Relaxed crystal structures

TiRuSb (F-43m), relaxed in r2SCAN:
{"group": "F-43m", "cell": {"a": 6.126}, "sites": [["Ti", "4a", 0, 0, 0], ["Sb", "4b", 0.5, 0.5, 0.5], ["Ru", "4c", 0.25, 0.25, 0.25]]}

Ti2Ru3Sb2 (R3m), relaxed in r2SCAN:
{"group": "R3m", "cell": {"a": 4.375, "c": 21.272}, "sites": [["Ti", "3a", 0, 0, 0], ["Ru", "3a", 0, 0, 0.1261], ["Sb", "3a", 0, 0, 0.2501], ["Ru", "3a", 0, 0, 0.3799], ["Ti", "3a", 0, 0, 0.5075], ["Ru", "3a", 0, 0, 0.6316], ["Sb", "3a", 0, 0, 0.7603]]}

MgRu4Ga11 (P2/m), relaxed in r2SCAN:
{"group": "P2/m", "cell": {"a": 6.472, "b": 6.517, "c": 6.699, "beta": 91.24}, "sites": [["Mg", "1d", 0.5, 0, 0], ["Ga", "1c", 0, 0, 0.5], ["Ga", "1e", 0.5, 0.5, 0], ["Ga", "1f", 0, 0.5, 0.5], ["Ru", "2m", 0.3348, 0, 0.3526], ["Ru", "2n", 0.8431, 0.5, 0.1569], ["Ga", "4o", 0.1554, 0.2623, 0.1561], ["Ga", "4o", 0.6467, 0.7614, 0.3431]]}

MgRu8Ga23 (C2/m), relaxed in r2SCAN:
{"group": "C2/m", "cell": {"a": 12.95, "b": 13.232, "c": 9.283, "beta": 134.9}, "sites": [["Mg", "2a", 0, 0, 0], ["Ga", "2b", 0, 0.5, 0], ["Ga", "2c", 0, 0, 0.5], ["Ga", "2d", 0, 0.5, 0.5], ["Ga", "4g", 0, 0.2492, 0], ["Ga", "4h", 0, 0.2535, 0.5], ["Ru", "4i", 0.0974, 0, 0.358], ["Ru", "4i", 0.587, 0, 0.335], ["Ru", "8j", 0.25, 0.2478, 0.1582], ["Ga", "8j", 0.9084, 0.1317, 0.1606], ["Ga", "8j", 0.4025, 0.1324, 0.1504], ["Ga", "8j", 0.247, 0.3805, 0.3405], ["Ga", "8j", 0.7481, 0.3836, 0.3471]]}

Ru8ZnGa23 (C2/m), relaxed in r2SCAN:
{"group": "C2/m", "cell": {"a": 12.954, "b": 13.308, "c": 9.206, "beta": 135.07}, "sites": [["Zn", "2a", 0, 0, 0], ["Ga", "2b", 0, 0.5, 0], ["Ga", "2c", 0, 0, 0.5], ["Ga", "2d", 0, 0.5, 0.5], ["Ga", "4g", 0, 0.2485, 0], ["Ga", "4h", 0, 0.2515, 0.5], ["Ru", "4i", 0.0936, 0, 0.3496], ["Ru", "4i", 0.5896, 0, 0.3395], ["Ru", "8j", 0.2498, 0.2492, 0.1581], ["Ga", "8j", 0.9061, 0.1311, 0.1548], ["Ga", "8j", 0.4048, 0.1328, 0.154], ["Ga", "8j", 0.2491, 0.3814, 0.3439], ["Ga", "8j", 0.7442, 0.3847, 0.3383]]}

Ru8BeGa23 (C2/m), relaxed in r2SCAN:
{"group": "C2/m", "cell": {"a": 12.915, "b": 13.417, "c": 9.074, "beta": 135}, "sites": [["Be", "2a", 0, 0, 0], ["Ga", "2b", 0, 0.5, 0], ["Ga", "2c", 0, 0, 0.5], ["Ga", "2d", 0, 0.5, 0.5], ["Ga", "4g", 0, 0.2519, 0], ["Ga", "4h", 0, 0.2483, 0.5], ["Ru", "4i", 0.0883, 0, 0.3325], ["Ru", "4i", 0.5926, 0, 0.3442], ["Ru", "8j", 0.2504, 0.2516, 0.1591], ["Ga", "8j", 0.9027, 0.1295, 0.145], ["Ga", "8j", 0.4079, 0.1334, 0.1589], ["Ga", "8j", 0.2525, 0.3827, 0.3502], ["Ga", "8j", 0.7401, 0.3858, 0.3278]]}

MgRu8Ga23 (C2/m), relaxed in r2SCAN:
{"group": "C2/m", "cell": {"a": 12.951, "b": 13.23, "c": 9.175, "beta": 134.22}, "sites": [["Mg", "2a", 0, 0, 0], ["Ru", "4i", 0.2521, 0, 0.665], ["Ru", "4i", 0.2606, 0, 0.358], ["Ru", "8j", 0.0919, 0.2478, 0.8419], ["Ga", "2b", 0, 0.5, 0], ["Ga", "2c", 0, 0, 0.5], ["Ga", "2d", 0, 0.5, 0.5], ["Ga", "4g", 0, 0.2491, 0], ["Ga", "4h", 0, 0.2463, 0.5], ["Ga", "8j", 0.0935, 0.3806, 0.3405], ["Ga", "8j", 0.099, 0.1164, 0.3471], ["Ga", "8j", 0.2479, 0.3676, 0.1504], ["Ga", "8j", 0.2478, 0.3683, 0.8394]]}

MgRu4Ga12 (Amm2), relaxed in r2SCAN:
{"group": "Amm2", "cell": {"a": 6.764, "b": 8.932, "c": 9.444}, "sites": [["Mg", "2a", 0, 0, 0], ["Ru", "2b", 0.5, 0, 0.0062], ["Ru", "2b", 0.5, 0, 0.3187], ["Ru", "4d", 0, 0.1683, 0.6579], ["Ga", "4c", 0.2466, 0, 0.5117], ["Ga", "4c", 0.2788, 0, 0.784], ["Ga", "4d", 0, 0.2138, 0.3944], ["Ga", "4e", 0.5, 0.2467, 0.4188], ["Ga", "8f", 0.2821, 0.1629, 0.1678]]}
